Relaxed structures: P4/mmm BaNb4O6(100) on Fm-3m Au(100)

1 cell of BaNb4O6(100) on 4 of Au(100), with [010] along [001]; the film is strained by +0.4% and −1.7% in the plane and +0.4% along its normal. The learned potential PET-MAD placed the film on the substrate, for up to three pairs of terminations. DFT then relaxed up to 6 Å on each side of the interface, with the rest of the substrate held and the rest of the film rigid, and the same atoms of each slab alone.

The interface (24 Au, 3 Ba, 12 Nb and 18 O atoms), relaxed in r2SCAN+rVV10:
57
Lattice="2.9074 2.9074 0 -5.8147 5.8147 0 0 0 38.4" pbc="T T F"
Au -1.451 4.355 7.632
Au 1.456 4.355 7.632
Au -4.358 7.262 7.632
Au -1.451 7.262 7.632
Au 0.001 2.9 9.669
Au -2.906 5.807 9.669
Au 0.001 5.807 9.669
Au -2.906 8.715 9.669
Au -1.447 1.457 11.737
Au -4.354 4.364 11.737
Au -1.447 4.364 11.737
Au -4.354 7.271 11.737
Au -2.913 2.925 13.76
Au 0.007 2.911 13.752
Au -5.794 5.805 13.76
Au -2.9 5.819 13.767
Au -1.447 1.457 15.741
Au -4.353 4.365 15.822
Au -1.47 4.39 15.787
Au -4.328 7.248 15.787
Au -0.014 0.026 17.766
Au -2.877 2.89 17.766
Au 0.009 2.912 17.796
Au -2.903 5.816 18.171
Nb 1.375 1.534 20.11
Nb -1.366 4.276 20.109
Nb -4.355 4.357 20.096
O -0.02 0.02 20.434
O 0.028 5.786 20.436
O 0.004 2.904 20.616
Nb -2.903 5.811 22.134
O -4.357 4.358 22.19
Ba -1.45 1.451 22.312
O -1.454 4.36 22.254
O -4.354 7.261 22.253
O -0.03 0.032 24.31
Nb -4.357 4.357 24.321
Nb -1.481 4.388 24.343
O 0.038 5.776 24.311
Nb -4.326 7.234 24.341
O 0.004 2.904 24.381
Ba -1.447 1.449 26.411
O 1.421 1.494 26.411
O -1.41 4.314 26.412
Nb -2.903 5.81 26.373
O -1.458 7.269 26.422
O -0.037 0.038 28.479
O -2.863 2.862 28.481
O 0.005 2.903 28.607
Nb -4.357 4.361 28.591
Nb -1.485 4.395 28.568
Nb -4.32 7.229 28.564
Ba -1.445 1.449 30.495
Nb -2.904 5.816 30.52
O 1.425 1.485 30.582
O -1.418 4.33 30.58
O -1.454 7.267 30.658

The strained slab of P4/mmm BaNb4O6(100) alone (3 Ba, 12 Nb and 18 O atoms), relaxed in r2SCAN+rVV10:
33
Lattice="2.9074 2.9074 0 -5.8147 5.8147 0 0 0 24" pbc="T T F"
O 2.9 2.913 6.719
O 0.017 5.796 6.718
Nb -1.449 7.262 7.005
Nb -1.448 4.354 7.055
Nb -4.356 7.262 7.055
O 0.005 2.901 7.171
O 1.423 1.483 9.043
O -1.412 4.318 9.043
Nb -2.902 5.808 8.961
O -1.448 7.262 9.034
Ba 1.459 4.354 9.065
O 2.872 2.942 11.103
O 0.046 5.766 11.103
O 0.005 2.9 11.202
Nb -1.478 4.384 11.19
Nb -4.325 7.232 11.189
Nb -1.448 7.262 11.191
Ba -1.445 1.446 13.248
O 1.422 1.491 13.249
O -1.409 4.311 13.25
Nb -2.901 5.806 13.211
O -1.456 7.265 13.26
O -0.035 0.034 15.317
O 0.047 5.766 15.318
O 0.006 2.899 15.444
Nb -4.355 4.358 15.429
Nb -1.484 4.391 15.406
Nb -4.318 7.226 15.402
Ba -1.444 1.445 17.332
O 1.427 1.481 17.419
O -1.417 4.326 17.417
Nb -2.902 5.812 17.357
O -1.452 7.263 17.496

The interface (24 Au, 3 Ba, 12 Nb and 18 O atoms), relaxed in r2SCAN+rVV10:
57
Lattice="2.9074 2.9074 0 -5.8147 5.8147 0 0 0 38.4" pbc="T T F"
Au -1.451 4.355 7.113
Au 1.456 4.355 7.113
Au -4.358 7.262 7.113
Au -1.451 7.262 7.113
Au 0.001 2.9 9.15
Au -2.906 5.807 9.15
Au 0.001 5.807 9.15
Au -2.906 8.715 9.15
Au -1.447 1.457 11.218
Au -4.354 4.364 11.218
Au -1.447 4.364 11.218
Au -4.354 7.271 11.218
Au -2.898 2.909 13.232
Au 0.014 2.905 13.249
Au -5.806 5.818 13.248
Au -2.904 5.822 13.247
Au -1.462 1.473 15.282
Au -4.332 4.344 15.278
Au -1.442 4.361 15.273
Au -4.35 7.269 15.276
Au 0.004 2.916 17.334
Au -5.803 5.815 17.3
Au -2.883 5.803 17.329
Au -2.895 2.907 17.41
Ba -4.322 7.242 20.15
Nb -2.915 2.925 20.289
O -1.431 4.35 20.27
O -1.392 1.407 20.375
O -4.387 4.402 20.357
Nb -1.431 1.443 22.287
Nb -4.303 4.315 22.307
Nb -1.417 4.343 22.298
O 0.071 2.849 22.442
O -5.784 5.795 22.36
O -2.91 5.83 22.45
Ba -4.326 7.246 24.422
O -1.373 1.387 24.511
Nb -2.867 2.879 24.502
O -1.416 4.336 24.469
O -4.362 4.376 24.513
Nb -1.437 1.452 26.54
Nb -4.299 4.314 26.538
Nb -1.417 4.336 26.547
O -5.777 5.79 26.544
O 0.083 2.837 26.58
O -2.914 5.835 26.577
Ba -4.321 7.242 28.632
O -1.379 1.391 28.691
O -1.421 4.341 28.671
O -4.361 4.374 28.691
Nb -2.871 2.884 28.776
O -5.782 5.793 30.558
Nb -1.434 1.45 30.691
Nb -4.305 4.318 30.692
Nb -1.427 4.34 30.722
O -0.016 2.941 31.214
O -2.832 5.747 31.202

The strained slab of P4/mmm BaNb4O6(100) alone (3 Ba, 12 Nb and 18 O atoms), relaxed in r2SCAN+rVV10:
33
Lattice="2.9074 2.9074 0 -5.8147 5.8147 0 0 0 24" pbc="T T F"
O -1.413 4.331 6.529
O -1.374 1.385 6.596
Nb -2.866 2.878 6.647
O -4.359 4.37 6.596
Ba -4.32 7.238 6.688
Nb -1.452 1.464 8.59
Nb -4.28 4.291 8.59
Nb -1.413 4.331 8.599
O -5.774 5.785 8.573
O 0.084 2.834 8.707
O -2.909 5.828 8.706
Ba -4.32 7.239 10.745
O -1.373 1.384 10.777
Nb -2.866 2.877 10.789
O -1.413 4.331 10.752
O -4.36 4.371 10.775
Nb -1.435 1.447 12.823
Nb -4.297 4.309 12.822
Nb -1.414 4.331 12.831
O -5.775 5.785 12.827
O 0.086 2.833 12.864
O -2.911 5.831 12.861
Ba -4.319 7.238 14.916
O -1.377 1.387 14.975
O -1.419 4.336 14.955
O -4.358 4.369 14.975
Nb -2.868 2.879 15.06
O -5.78 5.789 16.842
Nb -1.432 1.445 16.975
Nb -4.302 4.313 16.976
Nb -1.425 4.336 17.005
O -0.013 2.937 17.497
O -2.83 5.742 17.486
